Relaxed structures: F-43m CdTe(111)B on R-3c RhF3(0001)

4 cells of CdTe(111)B on 4 of RhF3(0001), with [10-1] along [1-210]; the film is strained by +4.8% and +4.8% in the plane and −3.6% along its normal. The learned potential PET-MAD placed the film on the substrate, for up to three pairs of terminations. DFT then relaxed up to 6 Å on each side of the interface, with the rest of the substrate held and the rest of the film rigid, and the same atoms of each slab alone.

The interface (24 Cd, 120 F, 40 Rh and 24 Te atoms), relaxed in r2SCAN+rVV10:
208
Lattice="-9.6742 0 0 4.8371 -8.3781 0 0 0 56" pbc="T T F"
F -3.618 -8.322 7.2
F -0.828 -7.703 7.241
F -6.036 -4.133 7.2
F -3.247 -3.514 7.241
Rh -4.409 -5.156 7.402
Rh -6.827 -0.967 7.402
F -5.542 -6.8 7.58
F -2.643 -5.969 7.624
F 1.483 -5.413 7.601
F -7.96 -2.611 7.58
F -5.062 -1.779 7.624
F -0.936 -1.224 7.601
F -0.717 -4.305 7.71
F -3.136 -0.116 7.71
Rh 4.748 -8.334 8.648
Rh 2.329 -4.145 8.648
Rh -2.255 -4.366 8.715
Rh -4.674 -0.177 8.715
F -3.981 -6.953 9.82
F 0.787 -7.011 9.809
F 3.16 -5.577 9.786
F -6.4 -2.764 9.82
F -1.631 -2.822 9.809
F 0.741 -1.389 9.786
F -3.982 -4.225 9.907
F 0.836 -4.204 9.93
F -6.401 -0.036 9.907
F -1.582 -0.015 9.93
F -1.444 -5.583 10.01
F -3.862 -1.394 10.01
Rh -2.394 -6.994 11.004
Rh 2.402 -6.973 10.974
Rh -4.813 -2.805 11.004
Rh -0.016 -2.784 10.974
F -0.791 -7.007 12.125
F 4.046 -7.007 12.125
F -3.21 -5.56 12.125
F 1.627 -5.56 12.125
F -5.673 -4.189 12.125
F -0.836 -4.189 12.125
F -3.21 -2.818 12.125
F 1.627 -2.818 12.125
F -5.629 -1.371 12.125
F -0.791 -1.371 12.125
F -8.091 0 12.125
F -3.254 0 12.125
Rh -4.837 -5.585 13.253
Rh 0 -5.585 13.253
Rh -7.256 -1.396 13.253
Rh -2.418 -1.396 13.253
F -1.627 -8.352 14.382
F 3.21 -8.352 14.382
F -4.001 -6.982 14.382
F 0.836 -6.982 14.382
F -1.627 -5.611 14.382
F 3.21 -5.611 14.382
F -4.046 -4.163 14.382
F 0.791 -4.163 14.382
F -6.42 -2.793 14.382
F -1.583 -2.793 14.382
F -4.046 -1.422 14.382
F 0.791 -1.422 14.382
Rh -2.418 -4.189 15.51
Rh 2.419 -4.189 15.51
Rh -4.837 0 15.51
Rh 0 0 15.51
F -5.629 -6.956 16.639
F -0.791 -6.956 16.639
F -3.254 -5.585 16.639
F 1.583 -5.585 16.639
F -5.629 -4.215 16.639
F -0.791 -4.215 16.639
F -8.047 -2.767 16.639
F -3.21 -2.767 16.639
F -5.673 -1.396 16.639
F -0.836 -1.396 16.639
F -8.047 -0.025 16.639
F -3.21 -0.025 16.639
Rh -2.418 -6.982 17.767
Rh 2.419 -6.982 17.767
Rh -4.837 -2.793 17.767
Rh 0 -2.793 17.767
F -4.046 -7.007 18.896
F 0.791 -7.007 18.896
F -1.627 -5.56 18.896
F 3.21 -5.56 18.896
F -4.001 -4.189 18.896
F 0.836 -4.189 18.896
F -6.464 -2.818 18.896
F -1.627 -2.818 18.896
F -4.046 -1.371 18.896
F 0.791 -1.371 18.896
F -6.42 0 18.896
F -1.583 0 18.896
Rh -4.837 -5.585 20.024
Rh 0 -5.585 20.024
Rh -7.256 -1.396 20.024
Rh -2.418 -1.396 20.024
F -3.21 -8.352 21.153
F 1.627 -8.352 21.153
F -0.836 -6.982 21.153
F 4.001 -6.982 21.153
F -3.21 -5.611 21.153
F 1.627 -5.611 21.153
F -5.628 -4.163 21.153
F -0.791 -4.163 21.153
F -3.254 -2.793 21.153
F 1.583 -2.793 21.153
F -5.628 -1.422 21.153
F -0.791 -1.422 21.153
Rh -2.418 -4.189 22.281
Rh 2.418 -4.189 22.281
Rh -4.837 0 22.281
Rh 0 0 22.281
F -4.031 -6.953 23.383
F 0.812 -6.982 23.424
F -6.429 -5.585 23.426
F -1.565 -5.588 23.383
F -4.078 -4.185 23.371
F 0.79 -4.18 23.406
F -6.499 -2.772 23.43
F -1.602 -2.774 23.401
F -8.838 -1.381 23.414
F -4.024 -1.416 23.393
F -6.447 -0.041 23.424
F -1.6 -0.046 23.434
Rh -2.404 -6.968 24.511
Rh -4.867 -2.795 24.541
Rh 2.439 -7.004 24.553
Rh 0.009 -2.768 24.56
F -3.189 -5.444 25.483
F 1.608 -5.571 25.611
F -3.168 -2.841 25.56
F -8.055 -0.007 25.635
F -5.606 -6.991 25.701
F -0.843 -7.001 25.708
F -0.82 -4.163 25.685
F -5.703 -4.139 25.744
F -8.055 -2.734 25.705
F -5.676 -1.372 25.668
F -3.229 -0.054 25.66
F -0.766 -1.383 25.756
Rh -4.702 -5.538 26.745
Rh 0.026 -5.58 26.787
Rh -2.45 -1.497 26.794
Rh -7.245 -1.334 26.861
F -3.605 -6.851 27.678
F 1.021 -4.315 27.834
F -4.147 -1.559 27.758
F 0.827 -6.982 27.858
F -3.921 -4.174 27.898
F -1.582 -2.812 27.975
F -1.402 -5.562 28.139
F -6.009 -5.811 28.184
F -6.594 -2.678 28.174
F -8.783 -1.218 28.171
F -1.875 -0.223 28.186
F -6.377 -0.126 28.161
Cd -4.921 -7.715 29.032
Rh -2.438 -4.2 29.367
Cd 1.334 -3.002 29.48
Rh -5.169 -1.289 29.501
Cd 1.413 -7.693 29.753
Te -3.685 -2.685 30.896
Te -0.466 -4.312 31.052
Cd -3.289 -5.902 31.264
Te -6.76 -0.677 31.32
Te 3.599 -7.282 31.454
Cd -0.98 -1.681 31.864
Te -5.918 -1.447 33.986
Te -3.424 -5.71 34.15
Te 1.387 -5.705 34.207
Te -1.027 -1.541 34.642
Cd -5.867 -4.317 35.019
Cd -1.03 -4.317 35.019
Cd -8.285 -0.128 35.019
Cd -3.448 -0.128 35.019
Te -5.867 -4.316 37.853
Te -1.029 -4.316 37.853
Te -8.285 -0.127 37.853
Te -3.448 -0.127 37.853
Cd -1.03 -7.11 38.654
Cd 3.807 -7.11 38.654
Cd -3.448 -2.921 38.654
Cd 1.389 -2.921 38.654
Te -1.029 -7.109 41.487
Te 3.808 -7.109 41.487
Te -3.448 -2.92 41.487
Te 1.389 -2.92 41.487
Cd -3.448 -5.713 42.288
Cd 1.389 -5.713 42.288
Cd -5.867 -1.524 42.288
Cd -1.03 -1.524 42.288
Te -3.448 -5.713 45.121
Te 1.389 -5.713 45.121
Te -5.867 -1.524 45.121
Te -1.029 -1.524 45.121
Cd -5.866 -4.329 45.945
Cd -1.029 -4.315 45.882
Cd -8.296 -0.119 45.939
Cd -3.435 -0.118 45.941
Te -1.034 -4.309 48.743
Cd -1.037 -7.308 48.769
Te -5.873 -4.479 48.782
Cd -3.639 -2.812 48.771
Cd 1.566 -2.811 48.773
Te -8.433 -0.042 48.775
Te -3.315 -0.043 48.778

The strained slab of F-43m CdTe(111)B alone (24 Cd and 24 Te atoms), relaxed in r2SCAN+rVV10:
48
Lattice="-9.6742 0 0 4.8371 -8.3781 0 0 0 33.6" pbc="T T F"
Cd -8.292 -0.188 7.261
Te -3.436 -2.962 7.902
Te -1.134 -7.221 8.129
Te 3.923 -7.21 8.155
Te 1.397 -2.85 8.158
Cd 1.389 -5.775 8.766
Cd -3.421 -5.536 9.052
Cd -5.666 -1.681 9.052
Cd -1.209 -1.681 9.058
Te 1.396 -5.754 11.633
Te -3.438 -5.749 11.86
Te -5.851 -1.567 11.86
Te -1.024 -1.566 11.864
Cd -5.855 -4.358 12.577
Cd -1.018 -4.358 12.577
Cd -8.274 -0.169 12.577
Cd -3.437 -0.169 12.577
Te -5.855 -4.357 15.41
Te -1.018 -4.357 15.41
Te -8.273 -0.168 15.41
Te -3.436 -0.168 15.41
Cd -1.018 -7.151 16.211
Cd 3.819 -7.151 16.211
Cd -3.437 -2.962 16.211
Cd 1.4 -2.962 16.211
Te -1.018 -7.15 19.045
Te 3.819 -7.15 19.045
Te -3.436 -2.961 19.045
Te 1.401 -2.961 19.045
Cd -3.437 -5.754 19.846
Cd 1.401 -5.754 19.846
Cd -5.855 -1.565 19.846
Cd -1.018 -1.565 19.846
Te -3.436 -5.754 22.679
Te 1.401 -5.754 22.679
Te -5.855 -1.565 22.679
Te -1.018 -1.565 22.679
Cd -1.017 -4.356 23.44
Cd -5.855 -4.37 23.503
Cd -8.284 -0.16 23.497
Cd -3.423 -0.159 23.499
Cd -1.026 -7.349 26.326
Te -5.861 -4.52 26.34
Te -1.023 -4.35 26.301
Cd -3.627 -2.853 26.328
Cd 1.577 -2.852 26.331
Te -8.421 -0.083 26.333
Te -3.303 -0.083 26.335

The interface (24 Cd, 120 F, 40 Rh and 24 Te atoms), relaxed in r2SCAN+rVV10:
208
Lattice="-9.6742 0 0 4.8371 -8.3781 0 0 0 57.6" pbc="T T F"
F -3.618 -8.322 6.809
F -0.828 -7.703 6.849
F -6.036 -4.133 6.809
F -3.247 -3.514 6.849
Rh -4.409 -5.156 7.01
Rh -6.827 -0.967 7.01
F -5.542 -6.8 7.188
F -2.643 -5.969 7.232
F 1.483 -5.413 7.21
F -7.96 -2.611 7.188
F -5.062 -1.779 7.232
F -0.936 -1.224 7.21
F -0.717 -4.305 7.318
F -3.136 -0.116 7.318
Rh 4.748 -8.334 8.256
Rh -2.255 -4.366 8.323
Rh 2.329 -4.145 8.256
Rh -4.674 -0.177 8.323
F -3.981 -6.953 9.428
F 0.787 -7.011 9.418
F 3.16 -5.577 9.394
F -6.4 -2.764 9.428
F -1.631 -2.822 9.418
F 0.741 -1.389 9.394
F -3.982 -4.225 9.515
F 0.836 -4.204 9.539
F -6.401 -0.036 9.515
F -1.582 -0.015 9.539
F -1.444 -5.583 9.618
F -3.862 -1.394 9.618
Rh -2.394 -6.994 10.612
Rh 2.402 -6.973 10.582
Rh -4.813 -2.805 10.612
Rh -0.016 -2.784 10.582
F -0.791 -7.007 11.733
F 4.046 -7.007 11.733
F -3.21 -5.56 11.733
F 1.627 -5.56 11.733
F -5.673 -4.189 11.733
F -0.836 -4.189 11.733
F -3.21 -2.818 11.733
F 1.627 -2.818 11.733
F -5.629 -1.371 11.733
F -0.791 -1.371 11.733
F -8.091 0 11.733
F -3.254 0 11.733
Rh -4.837 -5.585 12.861
Rh 0 -5.585 12.861
Rh -7.256 -1.396 12.861
Rh -2.418 -1.396 12.861
F -1.627 -8.352 13.99
F 3.21 -8.352 13.99
F -4.001 -6.982 13.99
F 0.836 -6.982 13.99
F -1.627 -5.611 13.99
F 3.21 -5.611 13.99
F -4.046 -4.163 13.99
F 0.791 -4.163 13.99
F -6.42 -2.793 13.99
F -1.583 -2.793 13.99
F -4.046 -1.422 13.99
F 0.791 -1.422 13.99
Rh -2.418 -4.189 15.119
Rh 2.419 -4.189 15.119
Rh -4.837 0 15.119
Rh 0 0 15.119
F -5.629 -6.956 16.247
F -0.791 -6.956 16.247
F -3.254 -5.585 16.247
F 1.583 -5.585 16.247
F -5.629 -4.215 16.247
F -0.791 -4.215 16.247
F -8.047 -2.767 16.247
F -3.21 -2.767 16.247
F -5.673 -1.396 16.247
F -0.836 -1.396 16.247
F -8.047 -0.025 16.247
F -3.21 -0.025 16.247
Rh -2.418 -6.982 17.376
Rh 2.419 -6.982 17.376
Rh -4.837 -2.793 17.376
Rh 0 -2.793 17.376
F -4.046 -7.007 18.504
F 0.791 -7.007 18.504
F -1.627 -5.56 18.504
F 3.21 -5.56 18.504
F -4.001 -4.189 18.504
F 0.836 -4.189 18.504
F -6.464 -2.818 18.504
F -1.627 -2.818 18.504
F -4.046 -1.371 18.504
F 0.791 -1.371 18.504
F -6.42 0 18.504
F -1.583 0 18.504
Rh -4.837 -5.585 19.633
Rh 0 -5.585 19.633
Rh -7.256 -1.396 19.633
Rh -2.418 -1.396 19.633
F -3.21 -8.352 20.761
F 1.627 -8.352 20.761
F -0.836 -6.982 20.761
F 4.001 -6.982 20.761
F -3.21 -5.611 20.761
F 1.627 -5.611 20.761
F -5.628 -4.163 20.761
F -0.791 -4.163 20.761
F -3.254 -2.793 20.761
F 1.583 -2.793 20.761
F -5.628 -1.422 20.761
F -0.791 -1.422 20.761
Rh -2.418 -4.189 21.89
Rh 2.418 -4.189 21.89
Rh -4.837 0 21.89
Rh 0 0 21.89
F 0.834 -6.952 22.985
F -6.397 -5.565 23.021
F -1.61 -5.625 22.999
F -4.05 -4.179 23.02
F 0.784 -4.192 23.015
F -1.59 -2.756 22.99
F -8.821 -1.369 23.04
F -4.041 -1.411 23.018
F -6.455 -0.059 23.018
F -1.614 -0.032 23.033
F -4.054 -6.989 23.057
F -6.51 -2.784 23.061
Rh -2.406 -7.027 24.15
Rh 2.446 -6.966 24.133
Rh -4.872 -2.796 24.167
Rh 0.008 -2.767 24.154
F -0.703 -7.005 25.16
F -3.204 -5.587 25.228
F 1.689 -5.486 25.214
F -0.88 -4.148 25.24
F -3.2 -2.828 25.211
F -3.224 -0.025 25.214
F -5.634 -6.987 25.311
F -5.624 -4.183 25.348
F -5.773 -1.42 25.327
F -0.73 -1.364 25.331
F 1.554 -2.826 25.417
F -8.046 -0.02 25.381
Rh 0.03 -5.56 26.274
Rh -4.764 -5.606 26.432
Rh -2.411 -1.424 26.354
Rh -7.3 -1.452 26.582
F 0.945 -6.923 27.322
F -1.615 -5.766 27.308
F -4.086 -1.486 27.384
F -4.118 -7.051 27.597
F -1.735 -2.82 27.563
F -1.634 -0.15 27.628
F -6.238 -5.466 27.695
F -3.864 -4.337 27.679
F 0.733 -4.261 27.657
F -6.442 -0.072 27.742
F -6.581 -2.827 27.778
F -8.689 -1.399 28.203
Rh -4.611 -0.063 28.826
Cd 1.89 -5.737 29.049
Rh -2.445 -5.25 29.037
Cd -0.443 -3.109 29.233
Cd -3.159 -7.934 29.34
Cd -4.961 -2.615 29.257
Te -2.288 -0.151 29.826
Te -0.517 -6.457 30.306
Te -4.563 -5.057 30.455
Te -2.905 -8.103 32.337
Te -0.289 -3.538 32.282
Te 2.029 -7.904 32.657
Te -5.032 -3.812 33.003
Cd -2.428 -5.324 33.241
Cd -5.278 -0.922 33.196
Cd 1.993 -5.029 33.268
Cd -0.419 -0.922 33.354
Te -2.704 -5.286 36.125
Te 2.133 -5.286 36.125
Te -5.123 -1.097 36.125
Te -0.286 -1.097 36.125
Cd -5.123 -6.682 36.925
Cd -0.286 -6.682 36.925
Cd -7.542 -2.493 36.925
Cd -2.705 -2.493 36.925
Te -5.123 -6.682 39.759
Te -0.286 -6.682 39.759
Te -7.541 -2.493 39.759
Te -2.704 -2.493 39.759
Cd -2.705 -8.079 40.56
Cd 2.132 -8.079 40.56
Cd -5.124 -3.89 40.56
Cd -0.286 -3.89 40.56
Te -2.704 -8.079 43.393
Te 2.133 -8.079 43.393
Te -5.123 -3.89 43.393
Te -0.286 -3.89 43.393
Cd -2.705 -5.286 44.194
Cd 2.132 -5.286 44.194
Cd -5.123 -1.097 44.194
Cd -0.286 -1.097 44.194
Te -5.187 -1.196 47.048
Te -0.182 -1.177 47.031
Te -2.686 -5.291 47.12
Te 2.143 -5.25 47.109
Cd -2.675 -2.39 47.121
Cd -5.151 -6.78 47.234
Cd -0.231 -6.793 47.242
Cd -7.515 -2.63 48.416
Te -7.706 -1.552 50.79

The strained slab of F-43m CdTe(111)B alone (24 Cd and 24 Te atoms), relaxed in r2SCAN+rVV10:
48
Lattice="-9.6742 0 0 4.8371 -8.3781 0 0 0 35.84" pbc="T T F"
Te -5.154 -6.694 6.851
Te -0.225 -6.696 6.853
Te -2.692 -2.424 6.851
Cd 2.146 -8.06 7.911
Cd -2.691 -7.365 7.965
Cd -4.502 -4.224 7.963
Cd -0.88 -4.224 7.96
Te -2.689 -8.088 10.7
Te 2.148 -8.07 10.743
Te -5.123 -3.874 10.7
Te -0.258 -3.874 10.699
Cd -2.693 -5.277 11.514
Cd 2.144 -5.3 11.488
Cd -5.089 -1.077 11.488
Cd -0.294 -1.077 11.488
Te -2.684 -5.289 14.332
Te 2.154 -5.289 14.332
Te -5.102 -1.099 14.332
Te -0.265 -1.099 14.332
Cd -5.103 -6.685 15.133
Cd -0.266 -6.685 15.133
Cd -7.521 -2.496 15.133
Cd -2.684 -2.496 15.133
Te -5.102 -6.685 17.966
Te -0.265 -6.685 17.966
Te -7.521 -2.496 17.966
Te -2.684 -2.496 17.966
Cd -2.684 -8.081 18.767
Cd 2.153 -8.081 18.767
Cd -5.103 -3.892 18.767
Cd -0.266 -3.892 18.767
Te -2.684 -8.081 21.601
Te 2.154 -8.081 21.601
Te -5.102 -3.892 21.601
Te -0.265 -3.892 21.601
Cd -2.684 -5.289 22.401
Cd 2.153 -5.289 22.401
Cd -5.103 -1.1 22.401
Cd -0.266 -1.1 22.401
Te -0.161 -1.18 25.239
Te -2.666 -5.293 25.327
Te 2.164 -5.253 25.316
Cd -2.654 -2.392 25.329
Te -5.166 -1.199 25.256
Cd -5.131 -6.783 25.441
Cd -0.211 -6.796 25.449
Cd -7.495 -2.633 26.624
Te -7.685 -1.555 28.997
